Relaxed surfaces of MnTi2O6 (P42/mnm)

Miller indices refer to the conventional cell with roughly a = 4.5 Å, c = 8.8 Å. A slab's termination, or an adsorbate's site, needn't be the most stable one. Unless it was free, the lattice is the bulk crystal's, which may come from another functional.

A (110) slab (12 Mn, 72 O and 24 Ti atoms), relaxed in r2SCAN+U:
108
Lattice="8.8165 0 0 0 12.8203 0 0 0 23.6863" pbc="T T F"
O 1.367 3.198 6.127
O 4.425 3.205 6.146
O 7.449 3.204 6.123
O 1.36 9.613 6.123
O 4.384 9.614 6.145
O 7.442 9.607 6.127
Mn 4.403 0.004 7.235
O 0.009 1.24 7.208
O 2.892 1.228 7.165
O 5.897 1.193 7.168
Ti 5.984 3.208 7.165
O 0.008 5.168 7.207
O 2.895 5.185 7.157
O 5.899 5.22 7.166
Mn 4.407 6.414 7.236
O 2.911 7.602 7.169
O 5.917 7.638 7.163
O 8.803 7.651 7.21
Ti 2.824 9.616 7.164
O 2.911 11.63 7.164
O 5.915 11.595 7.157
O 8.798 11.578 7.206
Ti 3.09 3.206 7.337
Mn 8.808 3.205 7.334
Mn 0 9.613 7.334
Ti 5.718 9.619 7.336
Ti 7.33 0.006 7.526
Ti 1.481 6.413 7.527
Ti 7.334 6.405 7.527
Ti 1.477 12.812 7.527
O 1.428 3.208 8.636
O 7.4 3.205 8.596
O 1.409 9.618 8.596
O 7.382 9.616 8.636
O 4.405 3.207 8.685
O 4.405 9.617 8.684
O 4.405 -0.001 9.334
O 4.404 6.409 9.335
O 7.388 0 9.353
O 1.422 6.408 9.353
O 7.389 6.407 9.353
O 1.421 12.815 9.352
Ti 1.478 3.21 10.541
Ti 7.332 9.609 10.541
Ti 3.026 0.005 10.594
Mn 8.813 -0.001 10.593
O 8.814 1.886 10.592
O 2.966 1.957 10.598
O 5.843 1.957 10.586
Mn 4.405 3.205 10.594
Ti 7.331 3.199 10.645
O 2.966 4.452 10.601
O 5.844 4.452 10.588
O 8.812 4.523 10.594
Ti 3.026 6.415 10.594
Ti 5.784 6.405 10.593
Mn 8.813 6.409 10.593
O 8.814 8.296 10.592
O 2.966 8.367 10.586
O 5.843 8.367 10.598
Ti 1.479 9.62 10.645
Mn 4.405 9.616 10.593
O 2.966 10.862 10.588
O 5.844 10.862 10.6
O 8.812 10.933 10.594
Ti 5.784 12.815 10.592
O 1.421 0 11.834
O 1.42 6.407 11.835
O 7.388 6.412 11.834
O 7.389 12.819 11.834
O 4.405 0 11.851
O 4.405 6.411 11.852
O 4.406 3.204 12.502
O 4.404 9.615 12.502
O 1.41 3.205 12.59
O 7.382 3.202 12.551
O 1.428 9.615 12.551
O 7.399 9.613 12.59
Ti 1.48 0.002 13.66
Ti 1.476 6.4 13.66
Ti 7.329 6.416 13.66
Ti 7.333 12.815 13.659
Mn 4.407 0.003 13.95
Mn 0.002 3.202 13.852
Ti 5.72 3.207 13.851
Ti 3.091 9.615 13.85
Mn 8.809 9.613 13.853
O 2.912 1.191 14.018
O 5.917 1.227 14.025
O 8.803 1.241 13.976
Ti 2.825 3.205 14.023
O 2.911 5.218 14.019
O 5.915 5.184 14.027
O 8.798 5.168 13.981
Mn 4.403 6.413 13.951
O 2.892 7.636 14.024
O 5.897 7.602 14.02
O 0.009 7.651 13.978
Ti 5.985 9.617 14.023
O 0.008 11.578 13.98
O 2.895 11.594 14.027
O 5.899 11.628 14.018
O 4.384 3.204 15.042
O 4.425 9.615 15.041
O 1.36 3.203 15.064
O 7.442 3.197 15.059
O 1.367 9.608 15.059
O 7.45 9.613 15.064

A (110) slab with H2O added as an adsorbate (2 H, 12 Mn, 73 O and 24 Ti atoms), relaxed in r2SCAN+U with the first 36 atoms held:
111
Lattice="8.8165 0 0 0 12.8203 0 0 0 23.6863" pbc="T T F"
O 1.367 3.198 6.127
O 4.425 3.205 6.146
O 7.449 3.204 6.123
O 1.36 9.613 6.123
O 4.384 9.614 6.145
O 7.442 9.607 6.127
Mn 4.403 0.004 7.235
O 0.009 1.24 7.208
O 2.892 1.228 7.165
O 5.897 1.193 7.168
Ti 5.984 3.208 7.165
O 0.008 5.168 7.207
O 2.895 5.185 7.157
O 5.899 5.22 7.166
Mn 4.407 6.414 7.236
O 2.911 7.602 7.169
O 5.917 7.638 7.163
O 8.803 7.651 7.21
Ti 2.824 9.616 7.164
O 2.911 11.63 7.164
O 5.915 11.595 7.157
O 8.798 11.578 7.206
Ti 3.09 3.206 7.337
Mn 8.808 3.205 7.334
Mn 0 9.613 7.334
Ti 5.718 9.619 7.336
Ti 7.33 0.006 7.526
Ti 1.481 6.413 7.527
Ti 7.334 6.405 7.527
Ti 1.477 12.812 7.527
O 1.428 3.208 8.636
O 7.4 3.205 8.596
O 1.409 9.618 8.596
O 7.382 9.616 8.636
O 4.405 3.207 8.685
O 4.405 9.617 8.684
O 4.397 6.398 9.337
O 4.365 12.81 9.331
O 7.397 12.812 9.342
O 1.424 6.4 9.354
O 7.391 6.397 9.352
O 1.43 12.807 9.358
Ti 1.474 3.197 10.54
Ti 5.768 12.816 10.526
O 0 1.887 10.586
O 2.964 1.956 10.608
O 5.84 1.958 10.564
Mn 4.405 3.201 10.59
Ti 7.329 3.196 10.641
O 2.964 4.449 10.609
O 5.845 4.448 10.589
O 8.81 4.519 10.599
Ti 3.025 6.396 10.603
Ti 5.784 6.407 10.587
Mn 8.814 6.403 10.593
O 0.003 8.288 10.575
O 2.961 8.36 10.58
O 5.839 8.357 10.573
Ti 1.479 9.605 10.607
Mn 4.403 9.605 10.581
Ti 7.334 9.611 10.554
O 2.96 10.848 10.615
O 0.004 10.92 10.611
O 5.839 10.853 10.592
Mn 0.015 12.817 10.61
Ti 2.995 12.819 10.66
O 4.433 0.008 11.836
O 7.374 0.022 11.794
O 1.415 6.41 11.843
O 7.387 6.413 11.837
O 1.406 0.007 11.867
O 4.412 6.411 11.856
O 4.409 3.2 12.501
O 4.411 9.571 12.494
O 1.4 3.199 12.595
O 7.376 3.188 12.554
O 7.367 9.55 12.563
O 1.401 9.552 12.572
Ti 7.34 12.817 13.602
Ti 1.473 6.393 13.669
Ti 7.33 6.406 13.66
Ti 5.715 3.19 13.85
Ti 5.747 9.607 13.809
Mn 8.795 9.608 13.826
O 8.736 11.531 13.847
Ti 1.511 12.796 13.791
Mn 8.81 3.185 13.853
O 2.956 11.583 13.851
Mn 4.427 12.807 13.908
O 2.927 1.185 13.985
O 5.904 1.21 14.025
O 8.784 1.222 13.99
Ti 2.82 3.198 14.019
O 2.905 5.201 14.017
O 5.911 5.182 14.032
O 8.79 5.155 13.984
Mn 4.404 6.402 13.958
O 2.901 7.598 14.033
O 8.804 7.641 14.018
Ti 2.863 9.592 14.007
O 5.917 11.583 14.001
O 5.906 7.619 14.055
O 4.378 3.196 15.042
O 4.385 9.619 15.025
O 1.357 3.176 15.067
O 7.436 3.18 15.065
O 7.449 9.63 15.068
O 1.375 9.728 15.063
H 1.367 11.326 15.881
O 1.483 12.311 15.917
H 0.774 12.674 16.457

A (110) slab with H2O added as an adsorbate (2 H, 12 Mn, 73 O and 24 Ti atoms, net moment 2 μB), relaxed in r2SCAN+U with the first 36 atoms held:
111
Lattice="8.8165 0 0 0 12.8203 0 0 0 23.6863" pbc="T T F"
O 1.367 3.198 6.127
O 4.425 3.205 6.146
O 7.449 3.204 6.123
O 1.36 9.613 6.123
O 4.384 9.614 6.145
O 7.442 9.607 6.127
Mn 4.403 0.004 7.235
O 0.009 1.24 7.208
O 2.892 1.228 7.165
O 5.897 1.193 7.168
Ti 5.984 3.208 7.165
O 0.008 5.168 7.207
O 2.895 5.185 7.157
O 5.899 5.22 7.166
Mn 4.407 6.414 7.236
O 2.911 7.602 7.169
O 5.917 7.638 7.163
O 8.803 7.651 7.21
Ti 2.824 9.616 7.164
O 2.911 11.63 7.164
O 5.915 11.595 7.157
O 8.798 11.578 7.206
Ti 3.09 3.206 7.337
Mn 8.808 3.205 7.334
Mn 0 9.613 7.334
Ti 5.718 9.619 7.336
Ti 7.33 0.006 7.526
Ti 1.481 6.413 7.527
Ti 7.334 6.405 7.527
Ti 1.477 12.812 7.527
O 1.428 3.208 8.636
O 7.4 3.205 8.596
O 1.409 9.618 8.596
O 7.382 9.616 8.636
O 4.405 3.207 8.685
O 4.405 9.617 8.684
O 4.402 6.387 9.333
O 1.422 6.389 9.355
O 7.393 6.386 9.354
O 1.442 12.804 9.357
O 4.398 12.805 9.375
O 7.372 12.807 9.353
Ti 1.478 3.197 10.541
O 2.968 1.938 10.594
O 5.843 1.938 10.574
O 8.813 1.877 10.563
Mn 4.407 3.188 10.589
Ti 7.33 3.198 10.64
O 2.967 4.434 10.609
O 5.845 4.434 10.591
O 8.813 4.507 10.608
Ti 3.027 6.4 10.595
Ti 5.786 6.407 10.586
Mn 8.815 6.401 10.598
O -0.001 8.281 10.571
O 5.843 8.348 10.576
O 2.962 8.35 10.57
Ti 1.481 9.596 10.642
Mn 4.402 9.593 10.644
Ti 7.33 9.598 10.565
O 0 10.932 10.597
O 2.97 10.866 10.63
O 5.835 10.867 10.63
Ti 3 12.801 10.6
Ti 5.808 12.797 10.583
Mn 8.815 12.814 10.578
O 1.4 0.023 11.817
O 7.402 0.022 11.806
O 1.422 6.405 11.843
O 4.411 6.392 11.848
O 7.388 6.403 11.84
O 4.415 0.045 11.94
O 4.414 3.176 12.501
O 4.399 9.516 12.499
O 1.42 9.553 12.532
O 7.377 9.553 12.545
O 1.408 3.169 12.587
O 7.379 3.163 12.553
Ti 1.473 12.8 13.635
Ti 7.346 12.786 13.617
Ti 1.481 6.394 13.671
Ti 7.338 6.396 13.667
Mn 0.003 3.18 13.847
Ti 5.721 3.173 13.846
O 2.934 11.587 13.757
O 5.882 11.591 13.787
Mn 4.399 12.758 13.814
Mn 4.409 6.35 13.944
Mn -0.001 9.591 13.862
Ti 5.931 9.558 13.937
O 8.811 11.57 13.924
O 2.941 1.148 13.966
O 5.88 1.158 14.031
O 8.795 1.224 13.961
Ti 2.83 3.177 14.017
O 5.93 5.136 14.028
O 8.804 5.135 13.974
O 2.902 5.166 14.004
O 8.814 7.614 14
Ti 2.931 9.557 13.966
O 2.934 7.569 14.053
O 5.881 7.563 14.058
O 4.387 3.161 15.043
O 1.429 9.643 14.99
O 7.394 9.639 15.009
O 1.367 3.15 15.059
O 7.445 3.152 15.062
O 4.41 9.776 15.065
H 4.38 11.304 15.714
O 4.314 12.316 15.763
H 5.072 12.645 16.259

A (110) slab with H2O added as an adsorbate (2 H, 12 Mn, 73 O and 24 Ti atoms, net moment 2 μB), relaxed in r2SCAN+U with the first 36 atoms held:
111
Lattice="8.8165 0 0 0 12.8203 0 0 0 23.6863" pbc="T T F"
O 1.367 3.198 6.127
O 4.425 3.205 6.146
O 7.449 3.204 6.123
O 1.36 9.613 6.123
O 4.384 9.614 6.145
O 7.442 9.607 6.127
Mn 4.403 0.004 7.235
O 0.009 1.24 7.208
O 2.892 1.228 7.165
O 5.897 1.193 7.168
Ti 5.984 3.208 7.165
O 0.008 5.168 7.207
O 2.895 5.185 7.157
O 5.899 5.22 7.166
Mn 4.407 6.414 7.236
O 2.911 7.602 7.169
O 5.917 7.638 7.163
O 8.803 7.651 7.21
Ti 2.824 9.616 7.164
O 2.911 11.63 7.164
O 5.915 11.595 7.157
O 8.798 11.578 7.206
Ti 3.09 3.206 7.337
Mn 8.808 3.205 7.334
Mn 0 9.613 7.334
Ti 5.718 9.619 7.336
Ti 7.33 0.006 7.526
Ti 1.481 6.413 7.527
Ti 7.334 6.405 7.527
Ti 1.477 12.812 7.527
O 1.428 3.208 8.636
O 7.4 3.205 8.596
O 1.409 9.618 8.596
O 7.382 9.616 8.636
O 4.405 3.207 8.685
O 4.405 9.617 8.684
O 4.406 0.003 9.331
O 1.435 6.406 9.344
O 7.388 0.002 9.351
O 4.446 6.409 9.369
O 7.375 6.406 9.364
O 1.419 12.819 9.35
Ti 1.48 3.207 10.537
Ti 3.026 6.413 10.476
Ti 7.331 9.618 10.544
Ti 3.024 -0.001 10.589
Ti 5.783 0.001 10.592
Mn 8.813 -0.001 10.593
O 8.814 1.886 10.59
O 2.967 1.957 10.591
O 5.844 1.957 10.584
Mn 4.406 3.206 10.594
O 2.973 4.455 10.599
O 5.842 4.455 10.622
O 8.809 4.512 10.605
Mn 8.787 6.41 10.641
O 0 8.305 10.593
O 2.969 8.366 10.584
O 5.838 8.365 10.62
Ti 1.474 9.615 10.636
Mn 4.403 9.618 10.582
O 2.965 10.863 10.568
O 5.843 10.864 10.586
O 8.814 10.935 10.582
Ti 7.336 3.199 10.655
Ti 5.92 6.412 10.701
O 7.39 -0.001 11.835
O 1.436 6.406 11.798
O 1.42 12.815 11.834
O 4.4 12.81 11.847
O 4.378 6.413 11.911
O 7.41 6.421 11.855
O 4.402 3.177 12.507
O 1.432 9.649 12.545
O 4.398 9.656 12.489
O 1.432 3.178 12.581
O 7.383 3.158 12.569
O 7.405 9.648 12.575
Ti 1.454 6.39 13.595
Ti 7.33 0.023 13.662
Mn 4.393 6.415 13.686
Ti 1.471 12.815 13.662
Mn 0.036 3.215 13.823
Ti 5.735 3.203 13.849
Ti 3.089 9.615 13.832
Mn 8.81 9.615 13.832
O 0.021 5.152 13.886
O 2.971 5.225 13.939
O 5.804 5.212 13.884
O 2.95 7.621 13.921
O 5.804 7.611 13.867
O 0.065 7.668 13.897
Mn 4.401 12.805 13.948
O -0.001 1.241 13.981
O 2.908 1.185 14.028
O 5.887 1.209 13.995
Ti 2.856 3.194 14.011
Ti 5.969 9.627 13.988
O 2.887 11.586 14.043
O 5.911 11.621 14.031
O 8.813 11.573 13.998
Ti 7.324 6.428 14.117
O 4.402 3.203 15.047
O 7.432 9.513 15.043
O 4.425 9.607 15.027
O 1.38 3.249 15.051
O 7.389 3.255 15.077
O 1.362 9.576 15.053
H 7.527 3.829 15.839
O 7.361 6.449 15.924
H 7.45 7.292 16.385

A (110) slab (12 Mn, 72 O and 24 Ti atoms, net moment 2 μB), relaxed in r2SCAN+U with the first 36 atoms held:
108
Lattice="8.8165 0 0 0 12.8203 0 0 0 23.6863" pbc="T T F"
O 1.367 3.198 6.127
O 4.425 3.205 6.146
O 7.449 3.204 6.123
O 1.36 9.613 6.123
O 4.384 9.614 6.145
O 7.442 9.607 6.127
Mn 4.403 0.004 7.235
O 0.009 1.24 7.208
O 2.892 1.228 7.165
O 5.897 1.193 7.168
Ti 5.984 3.208 7.165
O 0.008 5.168 7.207
O 2.895 5.185 7.157
O 5.899 5.22 7.166
Mn 4.407 6.414 7.236
O 2.911 7.602 7.169
O 5.917 7.638 7.163
O 8.803 7.651 7.21
Ti 2.824 9.616 7.164
O 2.911 11.63 7.164
O 5.915 11.595 7.157
O 8.798 11.578 7.206
Ti 3.09 3.206 7.337
Mn 8.808 3.205 7.334
Mn 0 9.613 7.334
Ti 5.718 9.619 7.336
Ti 7.33 0.006 7.526
Ti 1.481 6.413 7.527
Ti 7.334 6.405 7.527
Ti 1.477 12.812 7.527
O 1.428 3.208 8.636
O 7.4 3.205 8.596
O 1.409 9.618 8.596
O 7.382 9.616 8.636
O 4.405 3.207 8.685
O 4.405 9.617 8.684
O 4.407 12.813 9.33
O 1.429 6.411 9.363
O 4.409 6.415 9.372
O 7.379 6.409 9.364
O 1.418 12.808 9.351
O 7.386 12.813 9.352
Ti 7.332 9.62 10.545
Ti 3.024 0.006 10.584
Ti 5.783 0.006 10.593
Mn 8.81 -0.001 10.594
O 8.809 1.882 10.582
O 2.971 1.953 10.59
O 5.842 1.955 10.585
Ti 1.48 3.191 10.587
Mn 4.406 3.204 10.639
O 2.975 4.477 10.609
O 5.839 4.475 10.606
O 8.807 4.536 10.589
Ti 2.979 6.395 10.561
Ti 5.83 6.4 10.565
Mn 8.813 6.405 10.609
O 8.814 8.291 10.588
O 2.968 8.352 10.59
O 5.841 8.352 10.604
Ti 1.479 9.618 10.647
Mn 4.405 9.611 10.59
O 2.966 10.853 10.58
O 5.844 10.854 10.597
O 8.812 10.926 10.595
Ti 7.329 3.194 10.654
O 1.418 6.413 11.836
O 7.396 6.421 11.844
O 1.42 12.816 11.829
O 4.399 12.804 11.842
O 7.388 12.819 11.832
O 4.402 6.432 11.933
O 1.431 3.202 12.534
O 4.408 3.186 12.497
O 7.382 3.196 12.526
O 1.428 9.612 12.548
O 4.404 9.626 12.495
O 7.403 9.606 12.584
Ti 1.469 0.008 13.657
Ti 7.33 0.014 13.662
Ti 1.479 6.386 13.658
Mn 4.412 6.419 13.72
Ti 7.342 6.415 13.665
Ti 3.093 9.627 13.842
Mn 8.808 9.623 13.848
Mn 0 3.207 13.863
O 2.984 5.239 13.941
O 5.838 5.238 13.926
O 8.81 5.189 13.946
Mn 4.401 12.794 13.937
O 2.917 1.173 14.007
O 5.887 1.182 14
O 8.814 1.23 13.974
Ti 2.911 3.177 13.966
Ti 5.87 3.185 13.983
O 0.024 7.649 13.968
O 2.948 7.62 13.958
O 5.85 7.602 13.962
Ti 5.98 9.633 14.014
O 0.004 11.563 13.975
O 2.882 11.578 14.031
O 5.908 11.608 14.011
O 1.411 3.245 15.001
O 4.398 3.206 15.046
O 7.391 3.244 14.991
O 4.423 9.609 15.036
O 1.366 9.583 15.057
O 7.444 9.578 15.056

A (110) slab with NH3 added as an adsorbate (3 H, 12 Mn, 1 N, 72 O and 24 Ti atoms), relaxed in r2SCAN+U with the first 36 atoms held:
112
Lattice="8.8165 0 0 0 12.8203 0 0 0 23.6863" pbc="T T F"
O 1.367 3.198 6.127
O 4.425 3.205 6.146
O 7.449 3.204 6.123
O 1.36 9.613 6.123
O 4.384 9.614 6.145
O 7.442 9.607 6.127
Mn 4.403 0.004 7.235
O 0.009 1.24 7.208
O 2.892 1.228 7.165
O 5.897 1.193 7.168
Ti 5.984 3.208 7.165
O 0.008 5.168 7.207
O 2.895 5.185 7.157
O 5.899 5.22 7.166
Mn 4.407 6.414 7.236
O 2.911 7.602 7.169
O 5.917 7.638 7.163
O 8.803 7.651 7.21
Ti 2.824 9.616 7.164
O 2.911 11.63 7.164
O 5.915 11.595 7.157
O 8.798 11.578 7.206
Ti 3.09 3.206 7.337
Mn 8.808 3.205 7.334
Mn 0 9.613 7.334
Ti 5.718 9.619 7.336
Ti 7.33 0.006 7.526
Ti 1.481 6.413 7.527
Ti 7.334 6.405 7.527
Ti 1.477 12.812 7.527
O 1.428 3.208 8.636
O 7.4 3.205 8.596
O 1.409 9.618 8.596
O 7.382 9.616 8.636
O 4.405 3.207 8.685
O 4.405 9.617 8.684
O 4.373 0.024 9.32
O 7.397 0.018 9.34
O 4.409 6.439 9.334
O 1.424 0.02 9.356
O 1.42 6.429 9.352
O 7.388 6.43 9.352
Ti 5.77 0.01 10.529
Ti 7.326 9.633 10.534
Mn 0.009 0.009 10.611
Ti 2.996 0.019 10.637
O 8.798 1.91 10.626
O 2.975 1.981 10.625
O 5.852 1.979 10.596
Ti 1.485 3.228 10.559
Mn 4.416 3.229 10.577
Ti 7.337 3.222 10.589
O 2.971 4.471 10.575
O 5.852 4.468 10.552
O 8.806 4.537 10.568
Ti 3.026 6.437 10.589
Ti 5.786 6.43 10.6
Mn 8.811 6.425 10.598
O 8.809 8.311 10.616
O 2.963 8.383 10.608
O 5.842 8.384 10.628
Mn 4.398 9.636 10.601
O 0.007 10.939 10.581
O 2.958 10.874 10.582
O 5.838 10.869 10.566
Ti 1.471 9.635 10.661
O 1.419 6.413 11.832
O 4.405 6.406 11.848
O 7.39 6.397 11.841
O 4.428 12.792 11.816
O 7.37 12.767 11.786
O 1.412 0.01 11.861
O 4.45 3.299 12.489
O 4.383 9.676 12.521
O 1.425 3.295 12.575
O 7.367 3.323 12.577
O 1.425 9.65 12.584
O 7.389 9.683 12.6
Ti 7.326 12.783 13.6
O 3.011 1.279 13.733
O 8.708 1.312 13.737
Ti 3.083 3.277 13.744
Ti 7.336 6.399 13.673
Ti 1.476 6.464 13.66
Ti 1.492 0.176 13.766
Mn 8.772 3.215 13.795
Mn 8.783 9.661 13.848
Mn 4.426 0.02 13.874
O 5.917 1.216 13.945
Mn 4.408 6.439 13.946
O 8.804 7.683 13.945
Ti 3.064 9.681 13.881
O 0.027 5.186 14.034
O 2.898 5.225 14.047
O 5.911 7.632 13.997
O 2.916 7.66 13.978
Ti 5.968 9.63 14.032
O 0.024 11.646 14.042
O 5.881 11.629 14.032
Ti 5.953 3.207 14.05
O 5.895 5.231 14.077
O 2.88 11.689 14.092
O 4.378 3.172 15.029
O 1.42 2.924 15.107
O 7.449 3.168 15.064
O 1.405 9.593 15.121
O 4.407 9.636 15.065
O 7.441 9.65 15.079
N 1.407 1.622 15.711
H 1.267 10.221 15.835
H 0.57 1.624 16.293
H 2.218 1.643 16.329

A (110) slab with NH3 added as an adsorbate (3 H, 12 Mn, 1 N, 72 O and 24 Ti atoms, net moment 2 μB), relaxed in r2SCAN+U with the first 36 atoms held:
112
Lattice="8.8165 0 0 0 12.8203 0 0 0 23.6863" pbc="T T F"
O 1.367 3.198 6.127
O 4.425 3.205 6.146
O 7.449 3.204 6.123
O 1.36 9.613 6.123
O 4.384 9.614 6.145
O 7.442 9.607 6.127
Mn 4.403 0.004 7.235
O 0.009 1.24 7.208
O 2.892 1.228 7.165
O 5.897 1.193 7.168
Ti 5.984 3.208 7.165
O 0.008 5.168 7.207
O 2.895 5.185 7.157
O 5.899 5.22 7.166
Mn 4.407 6.414 7.236
O 2.911 7.602 7.169
O 5.917 7.638 7.163
O 8.803 7.651 7.21
Ti 2.824 9.616 7.164
O 2.911 11.63 7.164
O 5.915 11.595 7.157
O 8.798 11.578 7.206
Ti 3.09 3.206 7.337
Mn 8.808 3.205 7.334
Mn 0 9.613 7.334
Ti 5.718 9.619 7.336
Ti 7.33 0.006 7.526
Ti 1.481 6.413 7.527
Ti 7.334 6.405 7.527
Ti 1.477 12.812 7.527
O 1.428 3.208 8.636
O 7.4 3.205 8.596
O 1.409 9.618 8.596
O 7.382 9.616 8.636
O 4.405 3.207 8.685
O 4.405 9.617 8.684
O 4.403 6.401 9.334
O 1.421 6.403 9.355
O 7.394 6.399 9.354
O 1.433 12.806 9.351
O 4.403 12.807 9.359
O 7.38 12.81 9.35
Ti 1.479 3.199 10.539
Ti 7.327 9.61 10.529
Mn 8.814 0 10.575
O 8.813 1.883 10.574
O 2.966 1.951 10.597
O 5.843 1.951 10.583
Mn 4.405 3.198 10.592
Ti 7.328 3.2 10.642
O 2.965 4.445 10.604
O 5.846 4.444 10.588
O 8.814 4.518 10.604
Ti 3.026 6.403 10.597
Ti 5.786 6.408 10.589
Mn 8.815 6.404 10.601
O 0.001 8.293 10.588
O 2.957 8.357 10.585
O 5.848 8.355 10.593
Ti 1.481 9.608 10.6
O 0.002 10.927 10.598
O 2.962 10.858 10.62
O 5.844 10.859 10.627
Ti 3.028 12.811 10.618
Ti 5.783 12.809 10.611
Mn 4.404 9.601 10.653
O 1.409 0.017 11.817
O 7.399 0.012 11.812
O 1.421 6.407 11.845
O 4.409 6.399 11.849
O 7.388 6.409 11.841
O 4.408 0.021 11.898
O 4.407 3.197 12.502
O 4.401 9.554 12.516
O 1.41 3.182 12.593
O 7.38 3.182 12.554
O 1.433 9.582 12.555
O 7.378 9.582 12.565
Ti 1.477 12.81 13.636
Ti 7.338 12.801 13.629
Ti 1.48 6.402 13.675
Ti 7.335 6.408 13.669
Ti 5.719 3.189 13.848
Mn 0.001 3.189 13.851
Mn 4.407 6.383 13.945
Ti 2.851 9.587 13.918
Ti 5.989 9.589 13.895
Mn 8.811 9.605 13.877
O 2.917 11.598 13.874
O 5.894 11.601 13.881
O 8.813 11.578 13.945
O 2.923 1.168 14.015
O 5.9 1.195 14.015
O 8.798 1.235 13.968
Ti 2.826 3.191 14.022
O 2.905 5.192 14.019
O 5.924 5.164 14.032
O 8.801 5.155 13.979
O 2.933 7.602 14.043
O 5.879 7.598 14.045
O 8.813 7.633 13.992
Mn 4.404 12.788 13.998
O 4.386 3.176 15.045
O 1.417 9.632 15.016
O 7.397 9.629 15.025
O 1.362 3.18 15.067
O 7.442 3.173 15.063
O 4.409 9.74 15.145
H 4.414 10.6 15.638
N 4.407 12.505 15.881
H 3.607 0.184 16.266
H 5.223 0.164 16.259

A (110) slab with NH3 added as an adsorbate (3 H, 12 Mn, 1 N, 72 O and 24 Ti atoms), relaxed in r2SCAN+U with the first 36 atoms held:
112
Lattice="8.8165 0 0 0 12.8203 0 0 0 23.6863" pbc="T T F"
O 1.367 3.198 6.127
O 4.425 3.205 6.146
O 7.449 3.204 6.123
O 1.36 9.613 6.123
O 4.384 9.614 6.145
O 7.442 9.607 6.127
Mn 4.403 0.004 7.235
O 0.009 1.24 7.208
O 2.892 1.228 7.165
O 5.897 1.193 7.168
Ti 5.984 3.208 7.165
O 0.008 5.168 7.207
O 2.895 5.185 7.157
O 5.899 5.22 7.166
Mn 4.407 6.414 7.236
O 2.911 7.602 7.169
O 5.917 7.638 7.163
O 8.803 7.651 7.21
Ti 2.824 9.616 7.164
O 2.911 11.63 7.164
O 5.915 11.595 7.157
O 8.798 11.578 7.206
Ti 3.09 3.206 7.337
Mn 8.808 3.205 7.334
Mn 0 9.613 7.334
Ti 5.718 9.619 7.336
Ti 7.33 0.006 7.526
Ti 1.481 6.413 7.527
Ti 7.334 6.405 7.527
Ti 1.477 12.812 7.527
O 1.428 3.208 8.636
O 7.4 3.205 8.596
O 1.409 9.618 8.596
O 7.382 9.616 8.636
O 4.405 3.207 8.685
O 4.405 9.617 8.684
O 4.408 6.409 9.333
O 1.419 6.411 9.354
O 7.388 6.408 9.354
O 1.436 12.808 9.354
O 4.408 12.809 9.37
O 7.371 12.811 9.355
Ti 7.333 9.611 10.538
Ti 3.009 0.01 10.592
Ti 5.8 0.006 10.599
Mn 8.812 0.002 10.573
O 2.972 1.937 10.604
O 5.842 1.939 10.601
O 8.809 1.875 10.574
Ti 1.48 3.207 10.576
Mn 4.407 3.203 10.64
Ti 7.327 3.209 10.649
O 2.97 4.455 10.6
O 5.844 4.453 10.594
O 8.809 4.525 10.593
Ti 3.025 6.395 10.587
Ti 5.783 6.402 10.594
Mn 8.812 6.406 10.596
O 8.814 8.299 10.59
O 2.963 8.369 10.573
O 5.846 8.368 10.59
Ti 1.48 9.608 10.632
Mn 4.405 9.61 10.587
O 2.968 10.864 10.6
O 5.842 10.865 10.615
O 8.815 10.93 10.589
O 1.409 -0.001 11.81
O 1.421 6.415 11.836
O 4.4 6.427 11.848
O 7.389 6.415 11.84
O 7.403 12.816 11.815
O 4.4 12.81 11.934
O 1.433 3.197 12.545
O 4.408 3.212 12.503
O 7.383 3.198 12.534
O 4.403 9.573 12.497
O 1.431 9.598 12.557
O 7.407 9.598 12.593
Ti 1.466 0.012 13.619
Ti 7.345 12.816 13.625
Ti 1.47 6.391 13.661
Ti 7.329 6.394 13.666
Ti 3.087 9.59 13.823
O 5.867 1.159 13.946
O 8.812 1.218 13.948
Mn 0 3.194 13.866
Mn 4.401 6.426 13.941
Mn 8.813 9.601 13.852
O 2.905 11.584 13.924
O 5.889 11.605 13.903
Mn 4.408 12.791 13.854
O 2.945 1.158 13.951
Ti 2.903 3.217 13.962
Ti 5.872 3.214 13.983
O 2.918 5.225 14.017
O 5.888 5.217 14.006
O 8.811 5.176 13.979
O 5.9 7.615 14.041
O 0.008 7.657 13.992
Ti 5.99 9.59 14.01
O 0.016 11.57 13.959
O 2.89 7.645 14.052
O 1.41 3.164 15.013
O 7.39 3.163 15.001
O 4.422 9.691 15.05
O 4.396 3.156 15.056
O 1.375 9.644 15.063
O 7.441 9.642 15.068
N 4.408 12.644 15.866
H 4.395 11.641 16.06
H 3.592 0.284 16.255
H 5.237 0.258 16.256
